Relaxed structures: Fm-3m NaCl(110) on Pnma LaGaO3(001)

2 cells of NaCl(110) on 1 of LaGaO3(001), with [001] along [100]; the film is strained by −1.0% and −1.1% in the plane and +1.0% along its normal. The learned potential PET-MAD placed the film on the substrate, for up to three pairs of terminations. DFT then relaxed up to 6 Å on each side of the interface, with the rest of the substrate held and the rest of the film rigid, and the same atoms of each slab alone.

The interface (20 Cl, 14 Ga, 14 La, 20 Na and 42 O atoms), relaxed in r2SCAN+rVV10:
110
Lattice="5.4908 0 0 0 7.7711 0 0 0 51.2" pbc="T T F"
O 4.547 0.043 6.525
O 4.545 3.844 6.525
O 2.488 5.83 7.135
La 0.047 1.947 7.445
La 5.476 5.832 7.448
Ga 2.943 3.956 7.53
Ga 2.944 7.705 7.531
O 2.627 1.942 7.59
O 1.28 4.029 8.682
O 1.281 7.627 8.685
O 3.949 4.169 9.132
O 3.951 7.482 9.13
O 5.372 1.943 9.858
Ga 0.012 0.014 10.244
La 2.821 1.944 10.212
Ga 0.012 3.873 10.245
La 2.604 5.829 10.228
O 0.125 5.828 10.586
O 1.51 0.305 11.485
O 1.51 3.58 11.484
O 4.265 0.287 11.771
O 4.265 3.599 11.771
O 2.795 5.828 12.623
Ga 2.745 0 13.004
La 0.122 1.943 12.976
Ga 2.745 3.886 13.004
La 5.369 5.828 13.033
O 2.696 1.943 13.386
O 1.226 4.173 14.238
O 1.226 7.484 14.238
O 3.972 4.173 14.526
O 3.972 7.484 14.526
O 5.441 1.943 15.378
La 2.624 5.828 15.731
Ga 0 0 15.759
La 2.867 1.943 15.788
Ga 0 3.886 15.759
O 0.05 5.828 16.141
O 1.519 0.287 16.993
O 1.519 3.599 16.993
O 4.265 0.287 17.281
O 4.265 3.599 17.281
O 2.795 5.828 18.133
Ga 2.745 0 18.515
La 0.122 1.943 18.486
Ga 2.745 3.886 18.515
La 5.369 5.828 18.543
O 2.696 1.943 18.896
O 1.203 4.158 19.705
O 1.2 7.498 19.701
O 3.962 4.143 20.065
O 3.961 7.515 20.064
O 5.416 1.944 20.932
La 2.635 5.831 21.228
La 2.912 1.944 21.289
Ga 0.008 3.887 21.271
Ga 0.008 7.769 21.272
O 0.046 5.828 21.599
O 1.606 0.214 22.341
O 1.595 3.671 22.355
O 4.343 0.243 22.934
O 4.34 3.641 22.94
O 2.946 5.831 23.714
Ga 2.652 0.026 23.925
Ga 2.654 3.861 23.926
La 5.489 5.816 24.043
La 0.141 1.931 24.18
O 2.76 1.938 24.334
O 1.214 4.051 25.098
O 1.176 7.605 25.057
Na 2.102 2.214 26.782
Na 1.745 5.994 26.813
Cl 4.431 5.953 26.802
Cl 4.785 2.087 26.939
Na 4.669 0.13 28.81
Cl 1.925 0.18 28.787
Cl 1.924 4.072 28.825
Na 4.675 4.061 28.829
Na 1.918 2.109 30.783
Cl 4.664 2.105 30.799
Na 1.94 6.012 30.791
Cl 4.684 5.997 30.798
Cl 1.929 0.169 32.782
Na 4.675 0.169 32.782
Cl 1.929 4.055 32.782
Na 4.675 4.055 32.782
Na 1.929 2.112 34.763
Cl 4.675 2.112 34.763
Na 1.929 5.998 34.763
Cl 4.675 5.998 34.763
Cl 1.929 0.169 36.745
Na 4.675 0.169 36.745
Cl 1.929 4.055 36.745
Na 4.675 4.055 36.745
Na 1.929 2.112 38.727
Cl 4.675 2.112 38.727
Na 1.929 5.998 38.727
Cl 4.675 5.998 38.727
Cl 1.93 0.168 40.725
Na 4.673 0.17 40.677
Cl 1.93 4.054 40.725
Na 4.673 4.056 40.677
Cl 4.677 2.112 42.661
Cl 4.677 5.998 42.661
Na 1.933 2.115 42.758
Na 1.933 6.001 42.758
Na 4.675 0.167 44.495
Na 4.675 4.053 44.495
Cl 1.932 0.169 44.702
Cl 1.932 4.055 44.702

The strained slab of Fm-3m NaCl(110) alone (20 Cl and 20 Na atoms), relaxed in r2SCAN+rVV10:
40
Lattice="5.4908 0 0 0 7.7711 0 0 0 32" pbc="T T F"
Cl 4.699 2.11 7.05
Cl 4.68 5.994 7.055
Na 1.955 2.11 7.255
Na 1.931 5.993 7.257
Na 4.689 0.17 8.989
Na 4.69 4.054 8.989
Cl 1.942 0.169 9.094
Cl 1.943 4.053 9.096
Cl 4.686 2.109 11.032
Cl 4.689 5.995 11.033
Na 1.941 2.111 11.081
Na 1.944 5.996 11.081
Cl 1.943 0.167 13.029
Na 4.689 0.167 13.029
Cl 1.943 4.053 13.029
Na 4.689 4.053 13.029
Na 1.943 2.11 15.011
Cl 4.689 2.11 15.011
Na 1.943 5.995 15.011
Cl 4.689 5.995 15.011
Cl 1.943 0.167 16.992
Na 4.689 0.167 16.992
Cl 1.943 4.053 16.992
Na 4.689 4.053 16.992
Na 1.943 2.11 18.974
Cl 4.689 2.11 18.974
Na 1.943 5.995 18.974
Cl 4.689 5.995 18.974
Na 4.687 0.168 20.924
Na 4.687 4.053 20.924
Cl 1.943 0.166 20.973
Cl 1.943 4.052 20.973
Cl 4.691 2.11 22.908
Cl 4.691 5.996 22.908
Na 1.947 2.113 23.005
Na 1.947 5.998 23.005
Na 4.689 0.165 24.743
Na 4.689 4.05 24.743
Cl 1.946 0.167 24.95
Cl 1.946 4.053 24.95

The interface (20 Cl, 14 Ga, 14 La, 20 Na and 42 O atoms), relaxed in r2SCAN+rVV10:
110
Lattice="5.4908 0 0 0 7.7711 0 0 0 51.84" pbc="T T F"
O 0.704 3.737 6.704
O 4.388 7.751 6.678
O 2.873 5.605 7.364
La 5.369 1.809 7.721
Ga 2.332 3.85 7.666
La 5.309 5.69 7.667
Ga 2.888 7.601 7.731
O 2.819 2.04 7.866
O 1.222 7.546 8.576
O 4.173 4.099 9.217
O 1.477 4.109 9.315
O 3.905 7.564 9.375
O 0.019 1.887 10.14
La 2.812 2.017 10.453
Ga 0.026 3.872 10.532
La 2.698 5.786 10.492
Ga 5.462 0.005 10.561
O 0.095 5.875 10.857
O 1.559 0.274 11.686
O 1.473 3.578 11.853
O 4.265 0.287 12.044
O 4.265 3.599 12.044
O 2.795 5.828 12.896
La 0.122 1.943 13.249
Ga 2.745 0 13.278
Ga 2.745 3.886 13.278
La 5.369 5.828 13.306
O 2.696 1.943 13.659
O 1.226 4.173 14.511
O 1.226 7.484 14.511
O 3.972 4.173 14.8
O 3.972 7.484 14.8
O 5.441 1.943 15.651
Ga 0 0 16.033
Ga 0 3.886 16.033
La 2.624 5.828 16.004
La 2.867 1.943 16.061
O 0.05 5.828 16.414
O 1.519 0.287 17.266
O 1.519 3.599 17.266
O 4.265 0.287 17.555
O 4.265 3.599 17.555
O 2.795 5.828 18.406
Ga 2.745 0 18.788
La 0.122 1.943 18.76
Ga 2.745 3.886 18.788
La 5.369 5.828 18.816
O 2.696 1.943 19.169
O 1.164 7.508 19.955
O 1.379 4.133 20.221
O 4.096 4.211 20.162
O 3.941 7.522 20.34
O 5.483 1.981 21.207
La 2.797 1.929 21.518
Ga 5.463 0 21.574
Ga 5.419 3.891 21.55
La 2.676 5.837 21.571
O 0.048 5.791 21.93
O 1.608 0.212 22.531
O 3.911 3.659 22.763
O 4.252 0.235 23.103
O 1.165 3.67 23.432
O 2.778 5.895 24.09
Ga 2.461 0.012 24.198
Ga 2.821 3.788 24.313
La 5.374 5.744 24.39
La 5.354 1.891 24.561
O 2.825 1.774 24.795
O 0.83 7.65 25.137
O 4.134 3.988 25.554
Na 2.981 1.868 27.235
Cl 0.761 5.381 27.321
Na 3.471 5.253 27.401
Cl 0.265 1.772 27.472
Cl 3.268 7.441 29.143
Na 0.529 7.434 29.186
Cl 3.215 3.537 29.418
Na 0.477 3.595 29.404
Cl 0.513 1.584 31.294
Na 3.261 1.561 31.275
Cl 0.482 5.547 31.288
Na 3.226 5.543 31.281
Na 0.498 3.559 33.274
Cl 3.243 3.559 33.274
Na 0.498 7.445 33.274
Cl 3.243 7.445 33.274
Cl 0.498 1.617 35.255
Na 3.243 1.617 35.255
Cl 0.498 5.502 35.255
Na 3.243 5.502 35.255
Na 0.498 3.559 37.237
Cl 3.243 3.559 37.237
Na 0.498 7.445 37.237
Cl 3.243 7.445 37.237
Cl 0.498 1.617 39.219
Na 3.243 1.617 39.219
Cl 0.498 5.502 39.219
Na 3.243 5.502 39.219
Na 0.496 3.56 41.169
Cl 3.243 3.559 41.218
Na 0.496 7.446 41.169
Cl 3.243 7.444 41.218
Cl 0.5 1.617 43.153
Na 3.247 1.62 43.25
Cl 0.5 5.503 43.153
Na 3.247 5.505 43.25
Na 0.498 3.557 44.988
Na 0.498 7.443 44.988
Cl 3.246 3.56 45.194
Cl 3.246 7.445 45.194
